Relaxed crystal structures

Co7Ni (Fm-3m), relaxed in r2SCAN:
{"group": "Fm-3m", "cell": {"a": 7.009}, "sites": [["Co", "4a", 0, 0, 0], ["Co", "24d", 0, 0.25, 0.25], ["Ni", "4b", 0.5, 0.5, 0.5]]}
